Relaxed surfaces of Rb2CuAs (Cmcm)

Miller indices refer to the conventional cell with roughly a = 10.5 Å, b = 7.9 Å, c = 6.0 Å. A slab's termination, or an adsorbate's site, needn't be the most stable one. Unless it was free, the lattice is the bulk crystal's, which may come from another functional.

A (110) slab (4 As, 4 Cu and 8 Rb atoms), relaxed in r2SCAN+rVV10 with the first 6 atoms held:
16
Lattice="6.0563 0 0 0 6.4724 0 0 0 27.995" pbc="T T F"
Rb 4.542 5.464 12.046
As 1.514 0.948 12.338
Rb 1.514 4.125 13.884
Rb 4.542 1.826 14.111
As 4.542 5.003 15.657
Rb 1.514 0.487 15.949
Rb 4.542 0.21 8.179
As 4.542 3.171 9.603
Rb 1.514 4.696 9.673
Cu 0.02 1.992 10.902
Cu 3.008 1.992 10.902
Cu 3.048 3.959 17.093
Cu 6.036 3.959 17.093
Rb 4.542 1.255 18.322
As 1.514 2.78 18.392
Rb 1.514 5.741 19.816

A (110) slab with H added as an adsorbate (4 As, 4 Cu, 1 H and 8 Rb atoms, net moment 0.7 μB), relaxed in r2SCAN+rVV10 with the first 8 atoms held:
17
Lattice="6.0563 0 0 0 6.4724 0 0 0 27.995" pbc="T T F"
Rb 4.542 0.21 6.929
As 4.542 3.171 8.353
Rb 1.514 4.696 8.423
Cu 0.02 1.992 9.652
Cu 3.008 1.992 9.652
Rb 4.542 5.464 10.796
As 1.514 0.948 11.088
Rb 1.514 4.125 12.634
Rb 4.542 1.873 12.804
As 4.542 5.137 14.439
Rb 1.514 0.4 14.682
Cu 3.21 4.04 15.939
Cu 5.875 4.045 15.942
As 1.513 2.811 16.944
Rb 4.54 1.141 17.307
H 1.522 2.94 18.471
Rb 1.51 5.503 19.312

A (110) slab with H added as an adsorbate (4 As, 4 Cu, 1 H and 8 Rb atoms, net moment 1 μB), relaxed in r2SCAN+rVV10 with the first 8 atoms held:
17
Lattice="6.0563 0 0 0 6.4724 0 0 0 27.995" pbc="T T F"
Rb 4.542 0.21 6.929
As 4.542 3.171 8.353
Rb 1.514 4.696 8.423
Cu 0.02 1.992 9.652
Cu 3.008 1.992 9.652
Rb 4.542 5.464 10.796
As 1.514 0.948 11.088
Rb 1.514 4.125 12.634
Rb 4.542 1.899 12.843
As 4.542 5.132 14.305
Rb 1.514 0.413 14.555
Cu 3.291 4.109 16.05
Cu 5.793 4.109 16.05
As 1.514 2.827 16.863
Rb 4.541 1.221 17.017
H 4.542 4.444 17.169
Rb 1.512 5.653 18.554

A (110) slab with H added as an adsorbate (4 As, 4 Cu, 1 H and 8 Rb atoms, net moment 0.3 μB), relaxed in r2SCAN+rVV10 with the first 8 atoms held:
17
Lattice="6.0563 0 0 0 6.4724 0 0 0 27.995" pbc="T T F"
Rb 4.542 0.21 6.929
As 4.542 3.171 8.353
Rb 1.514 4.696 8.423
Cu 0.02 1.992 9.652
Cu 3.008 1.992 9.652
Rb 4.542 5.464 10.796
As 1.514 0.948 11.088
Rb 1.514 4.125 12.634
Rb 4.545 1.853 12.824
As 4.539 5.126 14.39
Rb 1.506 0.426 14.758
Cu 3.2 3.904 15.784
Cu 5.887 3.932 15.801
As 1.529 2.892 17.047
H 0.732 4.237 17.368
Rb 4.56 0.869 17.469
Rb 1.73 3.85 20.332

A (110) slab (4 As, 4 Cu and 8 Rb atoms), relaxed in r2SCAN+rVV10 with the first 8 atoms held:
16
Lattice="6.0563 0 0 0 6.4724 0 0 0 27.995" pbc="T T F"
Rb 4.542 0.21 6.929
As 4.542 3.171 8.353
Rb 1.514 4.696 8.423
Cu 0.02 1.992 9.652
Cu 3.008 1.992 9.652
Rb 4.542 5.464 10.796
As 1.514 0.948 11.088
Rb 1.514 4.125 12.634
Rb 4.542 1.864 12.892
As 4.541 5.088 14.479
Rb 1.512 0.428 14.588
Cu 3.043 3.939 15.822
Cu 6.037 3.937 15.821
Rb 4.54 1.259 17.087
As 1.511 2.713 17.069
Rb 1.508 5.707 18.441
